Relaxed surfaces of NiLi5Nb6O18 (P3)

Miller indices refer to the conventional cell with roughly a = 5.2 Å, c = 13.8 Å. A slab's termination, or an adsorbate's site, needn't be the most stable one. Unless it was free, the lattice is the bulk crystal's, which may come from another functional.

A (02-21) slab (25 Li, 30 Nb, 5 Ni and 90 O atoms, net moment 5.2 μB), relaxed in r2SCAN with the first 60 atoms held:
150
Lattice="5.1371 0 0 2.5646 28.2502 0 0 0 25.4103" pbc="T T F"
Ni 2.573 4.764 10.666
Li 5.138 13.971 10.693
Li 2.568 23.427 10.687
O 0.701 3.887 10.766
O 3.221 13.279 10.76
O 5.794 22.707 10.758
Nb 2.572 0.674 11.308
Nb 5.136 10.124 11.304
Nb 2.564 19.462 11.317
O 4.212 1.615 11.364
O 3.563 8.68 11.391
O 1.647 11.024 11.364
O 6.107 18.109 11.426
O 4.233 20.434 11.38
O 3.559 27.502 11.384
O 1.906 6.386 11.85
Li 5.132 7.102 11.791
Li 2.57 16.496 11.793
Li 5.134 25.95 11.786
O 4.48 15.81 11.86
O 7.048 25.228 11.859
Nb 5.147 3.146 12.422
O 3.479 4.157 12.425
Nb 2.571 12.639 12.406
Nb 5.137 22.095 12.401
O 1.579 1.787 12.48
O 4.142 11.202 12.482
O 6.061 13.552 12.462
O 6.693 20.613 12.503
O 3.482 22.977 12.461
Li 5.141 0.196 12.891
Li 2.57 9.652 12.885
Ni 5.141 19.239 12.864
O 5.797 8.932 12.956
O 3.269 18.362 12.964
O 5.789 27.754 12.958
Nb 2.566 5.686 13.515
Nb 5.139 15.149 13.507
Nb 2.566 24.599 13.502
O 0.973 4.334 13.624
O 4.236 6.659 13.578
O 3.562 13.726 13.582
O 1.643 16.09 13.562
O 6.131 23.155 13.589
O 4.215 25.499 13.562
Li 2.573 2.721 13.991
Li 5.137 12.175 13.985
O 4.473 20.861 14.048
Li 2.562 21.577 13.989
O 4.483 2.035 14.058
O 1.914 11.452 14.057
Nb 5.14 8.32 14.599
Nb 2.577 17.621 14.62
O 6.046 18.632 14.623
Nb 5.139 27.114 14.605
O 1.558 6.838 14.702
O 3.485 9.202 14.659
O 4.146 16.262 14.678
O 6.71 25.677 14.681
O 3.491 28.027 14.661
O 2.936 1.31 7.215
O 5.483 10.68 7.186
O 2.96 19.945 7.248
O 4.415 5.848 7.446
O 1.778 15.225 7.431
O 4.38 24.632 7.414
Li 2.784 6.694 7.53
Li 5.388 16.253 7.478
Li 2.752 25.488 7.518
O 0.797 3.5 7.908
O 3.419 12.951 7.88
O 6.029 22.327 7.874
Nb 2.33 2.535 8.321
Nb 4.929 11.962 8.27
Nb 2.337 21.286 8.33
Li 4.92 9.094 8.365
Li 4.945 27.881 8.405
Ni 2.625 18.576 8.549
O 3.223 27.063 8.545
O 3.215 8.238 8.564
O 5.995 17.691 8.669
Nb 5.105 5.141 8.904
Nb 2.531 14.582 8.881
Nb 5.085 23.978 8.89
O 4.2 15.531 8.999
O 6.745 24.904 9.04
O 1.676 6.005 9.082
O 6.224 12.992 9.139
O 3.641 22.372 9.114
O 3.611 3.615 9.217
O 1.692 1.362 9.667
O 4.301 10.802 9.665
Li 5.071 2.303 9.786
Li 2.509 11.743 9.771
O 6.753 20.403 9.844
Li 5.031 21.177 9.796
Nb 5.192 16.965 10.144
Nb 2.587 26.455 10.118
Nb 2.568 7.679 10.151
O 0.881 8.605 10.167
O 1.537 15.531 10.247
O 3.46 17.933 10.224
O 4.086 24.968 10.202
O 6.036 27.457 10.178
O 4.101 6.131 10.252
Li 5.188 24.165 14.947
Ni 5.119 5.454 14.969
Li 2.654 14.633 15.011
O 3.321 4.529 15.17
O 5.893 14.029 15.195
O 3.349 23.426 15.192
O 4.064 11.955 15.822
O 3.627 18.683 15.837
O 6.528 21.535 15.829
Nb 5.164 1.317 15.929
O 1.487 2.586 15.907
O 0.955 9.273 15.88
Nb 2.539 10.755 15.906
Nb 5.089 20.168 15.904
O 6.115 28.089 15.863
Li 2.634 7.999 16.093
Li 5.226 17.403 16.06
Li 2.613 26.83 16.061
O 4.372 6.984 16.176
O 4.339 25.91 16.197
O 1.835 16.577 16.277
Nb 5.214 13.25 16.701
Nb 2.616 22.722 16.703
Nb 2.751 3.807 16.774
O 3.525 14.314 16.926
O 3.954 2.363 17.044
O 1.364 11.858 16.984
O 6.191 23.895 17.042
O 3.764 21.163 17.06
O 0.728 0.241 17.196
O 3.261 9.675 17.178
O 6.008 19.261 17.212
O 1.254 4.995 17.259
Ni 2.712 19.528 17.339
Nb 4.843 25.008 17.743
Li 5.052 27.99 17.724
Nb 4.958 6.11 17.757
Li 4.999 9.159 17.757
Nb 2.287 15.486 17.767
O 5.925 14.349 18.148
O 3.627 4.891 18.24
O 3.45 23.796 18.173
O 5.351 7.504 18.773
O 5.34 26.331 18.802
O 2.965 16.4 19.059

A (11-20) slab (20 Li, 24 Nb, 4 Ni and 72 O atoms, net moment 4 μB), relaxed in r2SCAN with the first 55 atoms held:
120
Lattice="8.9006 0 0 -0.005 13.9494 0 0 0 25.8276" pbc="T T F"
O 8.71 0.889 10.7
O 5.734 5.527 10.729
O 2.77 10.185 10.704
O 5.977 0.894 10.975
O 3.035 5.527 10.974
O 0.043 10.186 10.971
Li 1.49 1.573 11.622
Nb 7.429 2.24 11.62
Ni 4.46 4.113 11.627
Nb 1.482 4.576 11.623
Li 7.416 6.245 11.628
Nb 4.453 7.006 11.622
Li 1.486 8.591 11.623
Nb 7.416 9.306 11.622
Li 4.45 10.91 11.624
Nb 1.485 11.617 11.621
Li 7.418 13.202 11.622
Nb 4.45 13.922 11.619
O 0.049 3.223 12.328
O 5.984 7.866 12.286
O 3.01 12.505 12.279
O 2.82 3.231 12.529
O 8.711 7.869 12.541
O 5.737 12.507 12.544
O 6.066 3.237 12.595
O 3.119 7.868 12.621
O 0.158 12.509 12.617
O 7.575 0.884 13.2
O 4.594 5.528 13.194
O 1.638 10.185 13.199
O 4.261 0.888 13.269
O 1.286 5.527 13.299
O 7.223 10.185 13.273
O 1.529 0.893 13.544
O 7.487 5.526 13.544
O 4.496 10.185 13.54
Li 5.942 1.572 14.191
Nb 2.981 2.239 14.189
Ni 0.012 4.113 14.196
Nb 5.934 4.575 14.192
Li 2.967 6.245 14.197
Nb 0.005 7.006 14.191
Li 5.939 8.59 14.192
Nb 2.968 9.306 14.191
Li 0.002 10.91 14.193
Nb 5.938 11.616 14.19
Li 2.97 13.201 14.192
Nb 0.001 13.921 14.189
O 7.462 12.505 14.848
O 4.502 3.222 14.898
O 1.536 7.866 14.855
O 7.272 3.231 15.098
O 4.263 7.868 15.11
O 1.289 12.506 15.114
O 1.617 3.237 15.165
O 2.303 3.212 7.278
O 8.322 7.826 7.318
O 5.276 12.645 7.424
O 7.685 0.992 8.108
O 1.725 10.358 8.143
O 4.537 5.51 8.236
O 1.685 0.667 8.389
O 4.642 10.017 8.402
O 7.474 5.336 8.476
Nb 2.725 2.374 8.701
O 4.65 2.792 8.814
Nb 8.671 7.026 8.789
Nb 5.682 11.71 8.801
Nb 8.835 0.048 9.016
Nb 2.878 9.376 9.02
Li 6.122 1.58 9.057
Nb 5.73 4.557 9.085
Li 3.072 6.324 9.142
O 1.664 7.732 9.117
Li 0.167 10.964 9.125
O 7.596 12.326 9.084
Ni 8.898 4.318 9.239
Li 5.81 8.646 9.278
Li 2.839 13.281 9.277
O 1.573 3.289 9.945
O 7.189 3.08 9.972
O 4.223 7.806 9.96
O 7.531 7.907 10.01
O 1.247 12.442 9.972
O 4.556 12.517 10.054
O 3.178 0.858 10.616
O 6.159 10.2 10.6
O 0.181 5.591 10.727
O 7.675 7.888 15.243
O 4.696 12.524 15.235
O 6.041 10.194 15.742
O 8.626 0.845 15.82
O 3.047 0.916 15.794
O 0.07 5.522 15.774
O 5.76 5.552 15.811
O 2.731 10.144 15.844
Li 1.307 1.691 16.509
Li 4.323 10.988 16.541
O 3.093 5.416 16.606
Li 7.3 6.39 16.553
Li 1.684 8.663 16.713
Li 7.577 13.312 16.707
O 6.108 0.732 16.786
Nb 7.33 2.395 16.805
Nb 4.422 7.1 16.83
O 0.195 10.036 16.785
Nb 1.409 11.71 16.806
Nb 4.196 0.11 17.041
Nb 1.252 4.715 17.003
Nb 7.169 9.465 17.034
Ni 4.679 4.461 17.072
O 0.165 3.024 17.424
O 3.157 12.353 17.42
O 6.167 7.779 17.451
O 6.145 3.455 17.615
O 3.215 8.016 17.71
O 0.247 12.697 17.664
O 3.789 0.99 18.449
O 0.887 5.627 18.406
O 6.719 10.468 18.353
